Relaxed structures from a DFT study of the C vacancy at the Si core of the Lomer edge dislocation in SiC (F-43m)

They can include metastable forms and reference structures, such as a clean host or a free molecule. Learned potentials proposed many of the starting structures, and made any amorphous part.

The defect in the dipole's cell (C279Si280, charge -1, net moment 1 μB), relaxed in r2SCAN:
559
Lattice="15.3561 -15.482 -1.5404 15.3562 15.482 1.5401 0 0 12.3218" pbc="T T T"
Si 15.337 -13.826 -0.002
C 13.934 -12.657 -0.001
C 17.005 -12.743 -0.008
Si 15.755 -9.399 -0.001
Si 18.837 -9.438 0
Si 12.741 -9.32 0
Si 9.732 -9.211 0
C 14.28 -8.265 0
C 17.318 -8.303 0.001
C 20.438 -8.347 0.001
C 8.189 -8.2 0
C 11.271 -8.208 0
Si 6.64 -5.172 0
Si 9.712 -5.155 0
Si 12.722 -5.061 0
Si 15.725 -4.984 0.001
Si 18.818 -4.946 0.001
Si 21.964 -4.878 0.001
Si 25.119 -4.878 0.001
C 8.169 -4.176 0
C 5.163 -4.081 0
C 11.178 -4.047 0
C 14.152 -3.9 0
C 17.209 -3.857 0.001
C 20.336 -3.789 0.001
C 26.746 -3.79 0
C 23.542 -3.69 0.001
Si 6.681 -0.958 -0.002
Si 9.201 -0.967 0
Si 4.173 -0.876 0
Si 12.164 -0.665 0
Si 1.149 -0.606 0
Si 15.237 -0.581 0
Si 18.349 -0.518 0.001
Si 28.743 -0.522 0
Si 21.549 -0.369 0.001
Si 25.541 -0.368 0
Si 6.425 1.57 1.431
C 15.078 -14.909 1.539
Si 14.084 -11.568 1.539
Si 17.141 -11.642 1.534
C 18.777 -10.568 1.534
C 15.677 -10.497 1.537
C 12.684 -10.377 1.54
Si 8.187 -7.188 1.54
Si 11.269 -7.184 1.54
Si 14.285 -7.192 1.54
Si 17.326 -7.19 1.541
Si 20.436 -7.197 1.541
Si 23.545 -7.197 1.542
C 6.638 -6.185 1.542
C 9.728 -6.174 1.539
C 12.772 -6.113 1.539
C 15.785 -6.08 1.541
C 18.866 -6.073 1.541
C 21.988 -6.031 1.541
Si 8.15 -3.153 1.523
Si 11.087 -2.99 1.527
Si 14.024 -2.813 1.54
Si 17.088 -2.754 1.541
Si 20.251 -2.663 1.541
Si 26.83 -2.666 1.54
Si 23.54 -2.534 1.541
C 6.716 -2.05 1.54
C 9.553 -2.014 1.514
C 12.421 -1.748 1.538
C 15.453 -1.667 1.54
C 18.555 -1.612 1.541
C 28.528 -1.614 1.541
C 21.771 -1.481 1.541
C 25.317 -1.48 1.541
Si 10.147 1.462 1.542
Si 3.098 1.574 1.528
Si 13.325 1.603 1.54
Si 16.414 1.662 1.54
Si 19.437 1.756 1.541
Si 27.661 1.756 1.54
Si 22.258 2.081 1.541
Si 24.839 2.082 1.54
C 8.269 2.473 1.549
C 4.826 2.646 1.514
C 11.604 2.667 1.54
C 14.763 2.758 1.539
C 17.816 2.827 1.54
C 20.704 3.043 1.541
C 26.395 3.044 1.54
C 23.549 3.318 1.54
Si 6.633 5.959 1.542
Si 9.765 5.966 1.544
Si 12.905 6.042 1.541
Si 15.982 6.08 1.54
Si 18.993 6.156 1.54
Si 22.003 6.269 1.54
C 8.195 7.123 1.542
C 11.306 7.14 1.542
C 14.417 7.176 1.54
C 17.453 7.21 1.54
C 20.461 7.268 1.54
Si 18.982 10.391 1.54
Si 12.906 10.531 1.541
Si 15.985 10.474 1.541
C 17.545 11.546 1.541
C 14.51 11.614 1.541
Si 5.221 -3.059 1.559
C 3.865 -1.847 1.575
C 5.934 0.403 2.981
Si 15.323 -13.824 3.08
C 13.925 -12.655 3.08
C 16.981 -12.731 3.078
Si 15.754 -9.401 3.079
Si 18.838 -9.447 3.079
Si 12.741 -9.32 3.08
Si 9.732 -9.211 3.08
C 20.436 -8.351 3.081
C 14.28 -8.266 3.079
C 17.319 -8.308 3.079
C 8.19 -8.2 3.081
C 11.271 -8.207 3.08
Si 6.648 -5.17 3.084
Si 9.714 -5.15 3.075
Si 12.723 -5.06 3.075
Si 15.727 -4.986 3.08
Si 18.818 -4.947 3.081
Si 21.964 -4.878 3.081
Si 25.119 -4.877 3.081
C 8.173 -4.163 3.071
C 5.17 -4.086 3.097
C 11.18 -4.042 3.07
C 14.156 -3.901 3.079
C 17.21 -3.858 3.081
C 20.337 -3.789 3.081
C 26.748 -3.789 3.081
C 23.542 -3.69 3.081
Si 7.031 -1.039 3.065
Si 9.323 -1.026 3.075
Si 4.177 -0.697 3.051
Si 12.189 -0.668 3.08
Si 1.131 -0.592 3.077
Si 15.245 -0.581 3.081
Si 18.352 -0.518 3.081
Si 28.739 -0.518 3.08
Si 21.549 -0.369 3.081
Si 25.54 -0.367 3.081
C 10.469 0.388 3.078
C 2.813 0.507 3.074
C 13.571 0.519 3.079
C 16.661 0.576 3.08
C 19.759 0.671 3.081
C 27.335 0.673 3.08
C 22.728 1.065 3.081
C 24.367 1.067 3.081
Si 8.219 3.615 3.093
Si 4.932 3.755 3.073
Si 11.475 3.771 3.082
Si 14.608 3.849 3.08
Si 17.657 3.912 3.08
Si 20.61 4.094 3.081
Si 26.485 4.097 3.08
Si 23.547 4.283 3.081
C 6.611 4.792 3.08
C 9.794 4.807 3.086
C 12.975 4.926 3.081
C 16.067 4.99 3.08
C 19.055 5.102 3.081
C 22.016 5.264 3.081
C 25.079 5.265 3.08
Si 11.297 8.286 3.083
Si 14.401 8.284 3.082
Si 17.438 8.275 3.083
Si 20.456 8.287 3.082
C 12.863 9.408 3.082
C 15.936 9.388 3.084
C 18.948 9.35 3.084
C 9.744 9.452 3.082
Si 17.655 12.612 3.096
Si 14.629 12.716 3.08
C 16.259 13.795 3.082
C 15.075 -14.909 4.621
Si 14.081 -11.566 4.621
Si 17.133 -11.637 4.621
C 18.769 -10.566 4.621
C 15.672 -10.493 4.621
C 12.682 -10.376 4.621
Si 8.19 -7.187 4.622
Si 11.27 -7.182 4.619
Si 14.286 -7.193 4.619
Si 17.328 -7.193 4.621
Si 20.436 -7.198 4.621
Si 23.544 -7.198 4.621
C 6.644 -6.184 4.624
C 9.73 -6.169 4.618
C 12.773 -6.112 4.617
C 15.787 -6.082 4.621
C 18.867 -6.074 4.621
C 21.988 -6.032 4.621
Si 8.181 -3.164 4.616
Si 5.25 -3.022 4.622
Si 11.118 -3.007 4.618
Si 14.036 -2.816 4.621
Si 17.093 -2.755 4.621
Si 20.253 -2.663 4.622
Si 26.833 -2.665 4.621
Si 23.541 -2.534 4.621
C 6.762 -2.038 4.617
C 9.598 -2.039 4.616
C 3.935 -1.76 4.616
C 12.441 -1.753 4.62
C 15.462 -1.669 4.621
C 18.559 -1.612 4.621
C 28.533 -1.613 4.621
C 21.773 -1.481 4.621
C 25.319 -1.479 4.621
Si 6.254 1.447 4.587
Si 10.141 1.443 4.62
Si 3.06 1.589 4.616
Si 13.325 1.6 4.62
Si 16.415 1.661 4.621
Si 19.437 1.755 4.621
Si 27.656 1.756 4.621
Si 22.257 2.081 4.621
Si 24.837 2.083 4.621
C 8.199 2.422 4.616
C 4.793 2.652 4.613
C 11.596 2.661 4.62
C 14.762 2.757 4.62
C 17.815 2.827 4.62
C 20.703 3.043 4.621
C 26.392 3.045 4.621
C 23.547 3.319 4.621
Si 6.628 5.952 4.622
Si 9.76 5.96 4.625
Si 12.902 6.041 4.622
Si 15.981 6.079 4.622
Si 18.993 6.155 4.622
Si 22.004 6.269 4.621
C 8.191 7.119 4.622
C 11.303 7.138 4.623
C 14.416 7.174 4.622
C 17.453 7.209 4.623
C 20.461 7.267 4.622
Si 18.985 10.39 4.629
Si 12.908 10.533 4.622
Si 15.987 10.475 4.629
C 17.548 11.545 4.636
C 14.513 11.616 4.622
Si 15.323 -13.824 6.163
C 13.925 -12.655 6.162
C 16.981 -12.731 6.164
Si 15.754 -9.4 6.163
Si 18.838 -9.447 6.164
Si 12.741 -9.319 6.161
Si 9.734 -9.211 6.161
C 20.436 -8.351 6.162
C 14.279 -8.264 6.162
C 17.319 -8.308 6.163
C 8.192 -8.201 6.161
C 11.271 -8.205 6.161
Si 6.651 -5.165 6.161
Si 9.721 -5.154 6.161
Si 12.731 -5.066 6.161
Si 15.731 -4.987 6.161
Si 18.82 -4.947 6.161
Si 21.965 -4.878 6.161
Si 25.121 -4.877 6.161
C 8.182 -4.167 6.161
C 5.178 -4.065 6.161
C 11.192 -4.051 6.161
C 14.161 -3.903 6.161
C 17.213 -3.859 6.161
C 20.338 -3.789 6.161
C 26.75 -3.789 6.161
C 23.544 -3.69 6.161
Si 7.036 -1.036 6.161
Si 9.334 -1.032 6.161
Si 4.184 -0.68 6.161
Si 12.196 -0.672 6.161
Si 1.132 -0.587 6.161
Si 15.248 -0.582 6.161
Si 18.354 -0.518 6.161
Si 28.738 -0.518 6.161
Si 21.55 -0.369 6.162
Si 25.54 -0.367 6.161
C 5.906 0.386 6.161
C 10.475 0.384 6.16
C 2.807 0.512 6.162
C 13.574 0.518 6.16
C 16.663 0.576 6.161
C 19.76 0.671 6.161
C 27.334 0.672 6.161
C 22.727 1.065 6.161
C 24.366 1.067 6.161
Si 8.193 3.588 6.161
Si 4.919 3.758 6.162
Si 11.468 3.766 6.16
Si 14.606 3.848 6.16
Si 17.656 3.912 6.161
Si 20.61 4.093 6.162
Si 26.484 4.097 6.161
Si 23.547 4.283 6.161
C 6.601 4.787 6.161
C 9.782 4.792 6.161
C 12.97 4.923 6.16
C 16.066 4.988 6.161
C 19.055 5.101 6.161
C 22.016 5.264 6.161
C 25.078 5.266 6.161
Si 11.298 8.287 6.161
Si 14.402 8.284 6.163
Si 17.44 8.274 6.164
Si 20.46 8.287 6.163
C 18.951 9.348 6.167
C 12.865 9.409 6.162
C 15.939 9.387 6.166
C 9.744 9.452 6.161
Si 14.638 12.721 6.161
Si 17.691 12.652 6.159
C 16.272 13.807 6.16
C 15.078 -14.91 7.703
Si 14.084 -11.567 7.703
Si 17.141 -11.641 7.708
C 18.777 -10.568 7.709
C 15.677 -10.496 7.705
C 12.685 -10.377 7.702
Si 8.19 -7.187 7.7
Si 11.27 -7.182 7.703
Si 14.286 -7.191 7.703
Si 17.327 -7.19 7.702
Si 20.437 -7.197 7.701
Si 23.546 -7.197 7.7
C 6.644 -6.184 7.698
C 9.73 -6.169 7.704
C 12.773 -6.111 7.705
C 15.786 -6.08 7.702
C 18.867 -6.073 7.702
C 21.989 -6.031 7.701
Si 8.181 -3.164 7.705
Si 5.25 -3.022 7.7
Si 11.118 -3.007 7.703
Si 14.036 -2.816 7.702
Si 17.093 -2.755 7.702
Si 20.253 -2.663 7.702
Si 26.833 -2.665 7.701
Si 23.541 -2.534 7.702
C 6.762 -2.038 7.704
C 9.598 -2.039 7.705
C 3.935 -1.76 7.706
C 12.441 -1.753 7.702
C 15.462 -1.669 7.701
C 18.559 -1.612 7.702
C 28.533 -1.613 7.701
C 21.773 -1.481 7.702
C 25.319 -1.48 7.701
Si 6.254 1.447 7.735
Si 10.141 1.443 7.702
Si 3.06 1.589 7.707
Si 13.325 1.6 7.701
Si 16.415 1.661 7.701
Si 19.437 1.755 7.702
Si 27.656 1.756 7.701
Si 22.257 2.081 7.702
Si 24.837 2.082 7.701
C 8.199 2.422 7.706
C 4.793 2.652 7.71
C 11.596 2.661 7.7
C 14.762 2.757 7.701
C 17.815 2.826 7.701
C 20.703 3.043 7.702
C 26.392 3.045 7.701
C 23.548 3.318 7.701
Si 6.628 5.952 7.701
Si 9.76 5.959 7.697
Si 12.902 6.039 7.7
Si 15.98 6.077 7.701
Si 18.994 6.154 7.702
Si 22.006 6.268 7.702
C 8.191 7.119 7.7
C 11.303 7.137 7.699
C 14.415 7.172 7.7
C 17.453 7.206 7.701
C 20.463 7.265 7.702
Si 18.996 10.401 7.701
Si 12.912 10.534 7.701
Si 15.999 10.486 7.701
C 14.52 11.62 7.701
C 17.57 11.57 7.701
Si 15.337 -13.826 9.244
C 13.934 -12.657 9.243
C 17.005 -12.742 9.25
Si 15.755 -9.398 9.243
Si 18.837 -9.438 9.242
Si 12.742 -9.32 9.242
Si 9.733 -9.211 9.242
C 14.28 -8.265 9.242
C 17.318 -8.303 9.242
C 20.438 -8.347 9.242
C 8.19 -8.2 9.241
C 11.272 -8.207 9.242
Si 6.648 -5.17 9.238
Si 9.714 -5.15 9.247
Si 12.723 -5.06 9.247
Si 15.727 -4.985 9.243
Si 18.819 -4.947 9.242
Si 21.965 -4.878 9.242
Si 25.12 -4.877 9.241
C 5.17 -4.087 9.225
C 14.155 -3.901 9.243
C 17.21 -3.858 9.242
C 20.337 -3.789 9.242
C 26.748 -3.79 9.241
C 23.543 -3.69 9.242
Si 9.322 -1.027 9.246
Si 12.189 -0.669 9.242
Si 1.132 -0.592 9.246
Si 15.245 -0.581 9.241
Si 18.352 -0.518 9.242
Si 28.739 -0.518 9.242
Si 21.549 -0.369 9.242
Si 25.54 -0.368 9.242
C 10.469 0.388 9.243
C 2.813 0.506 9.249
C 13.571 0.519 9.241
C 16.661 0.576 9.242
C 19.759 0.671 9.242
C 27.335 0.673 9.242
C 22.728 1.065 9.242
C 24.367 1.066 9.241
Si 8.219 3.615 9.229
Si 11.474 3.77 9.239
Si 14.608 3.848 9.241
Si 17.657 3.912 9.241
Si 20.611 4.093 9.242
Si 26.485 4.097 9.242
Si 23.548 4.283 9.242
C 6.611 4.792 9.243
C 9.794 4.807 9.235
C 12.974 4.925 9.24
C 16.067 4.988 9.241
C 19.055 5.101 9.242
C 22.017 5.263 9.242
C 25.08 5.265 9.242
Si 11.298 8.287 9.239
Si 14.403 8.283 9.238
Si 17.441 8.274 9.238
Si 20.46 8.287 9.24
C 18.951 9.348 9.236
C 12.865 9.409 9.24
C 15.939 9.387 9.236
C 9.745 9.452 9.241
Si 14.638 12.72 9.242
Si 17.691 12.652 9.243
C 16.272 13.807 9.242
C 8.173 -4.163 9.25
C 11.179 -4.042 9.252
Si 7.031 -1.04 9.256
Si 4.177 -0.697 9.271
C 5.934 0.402 9.341
Si 4.933 3.755 9.25
C 3.865 -1.848 10.747
C 15.097 -14.914 10.782
Si 14.086 -11.567 10.782
Si 17.144 -11.637 10.782
C 18.772 -10.553 10.782
C 15.678 -10.495 10.782
C 12.685 -10.377 10.782
Si 8.187 -7.188 10.781
Si 11.269 -7.184 10.782
Si 14.285 -7.192 10.782
Si 17.326 -7.189 10.782
Si 20.437 -7.196 10.782
Si 23.546 -7.196 10.782
C 6.638 -6.184 10.78
C 9.728 -6.174 10.782
C 12.771 -6.113 10.783
C 15.785 -6.08 10.783
C 18.866 -6.072 10.782
C 21.989 -6.031 10.782
Si 8.15 -3.153 10.798
Si 5.221 -3.059 10.763
Si 11.086 -2.989 10.794
Si 14.024 -2.813 10.783
Si 17.088 -2.754 10.782
Si 20.251 -2.663 10.783
Si 26.83 -2.666 10.782
Si 23.54 -2.534 10.782
C 6.716 -2.051 10.78
C 9.553 -2.014 10.807
C 12.421 -1.748 10.783
C 15.453 -1.667 10.782
C 18.555 -1.612 10.782
C 28.528 -1.615 10.782
C 21.771 -1.481 10.782
C 25.317 -1.48 10.782
Si 10.147 1.462 10.779
Si 3.098 1.574 10.794
Si 13.325 1.603 10.782
Si 16.414 1.661 10.782
Si 19.437 1.755 10.782
Si 27.661 1.756 10.782
Si 22.259 2.081 10.782
Si 24.839 2.082 10.782
C 8.268 2.472 10.773
C 4.826 2.645 10.81
C 11.604 2.667 10.781
C 14.763 2.757 10.782
C 17.816 2.826 10.782
C 20.704 3.043 10.782
C 26.395 3.044 10.782
C 23.549 3.318 10.782
Si 6.634 5.959 10.781
Si 9.766 5.966 10.777
Si 12.905 6.042 10.78
Si 15.982 6.079 10.781
Si 18.994 6.155 10.781
Si 22.005 6.269 10.781
C 8.195 7.123 10.781
C 11.306 7.14 10.779
C 14.418 7.175 10.78
C 17.454 7.209 10.78
C 20.462 7.267 10.78
Si 18.985 10.39 10.773
Si 12.908 10.532 10.781
Si 15.987 10.475 10.774
C 17.548 11.545 10.767
C 14.513 11.616 10.78
Si 6.425 1.568 10.894
C 10.429 0.398 12.321
C 2.886 0.472 12.322
C 13.556 0.519 12.321
C 16.656 0.576 12.322
C 19.758 0.671 12.322
C 27.341 0.673 12.322
C 22.728 1.065 12.322
C 24.368 1.066 12.322
Si 8.241 3.635 12.322
Si 4.926 3.781 12.322
Si 11.481 3.773 12.321
Si 14.61 3.849 12.321
Si 17.657 3.912 12.322
Si 20.611 4.094 12.322
Si 26.486 4.097 12.322
Si 23.548 4.283 12.322
C 6.618 4.8 12.322
C 9.804 4.816 12.322
C 12.978 4.928 12.321
C 16.068 4.99 12.321
C 19.055 5.102 12.322
C 22.016 5.264 12.322
C 25.079 5.265 12.322
Si 11.298 8.287 12.321
Si 14.402 8.284 12.321
Si 17.439 8.275 12.32
Si 20.457 8.287 12.32
C 12.864 9.408 12.321
C 15.937 9.388 12.319
C 18.948 9.35 12.319
C 9.744 9.452 12.322
Si 17.655 12.612 12.307
Si 14.629 12.716 12.322
C 16.259 13.795 12.32
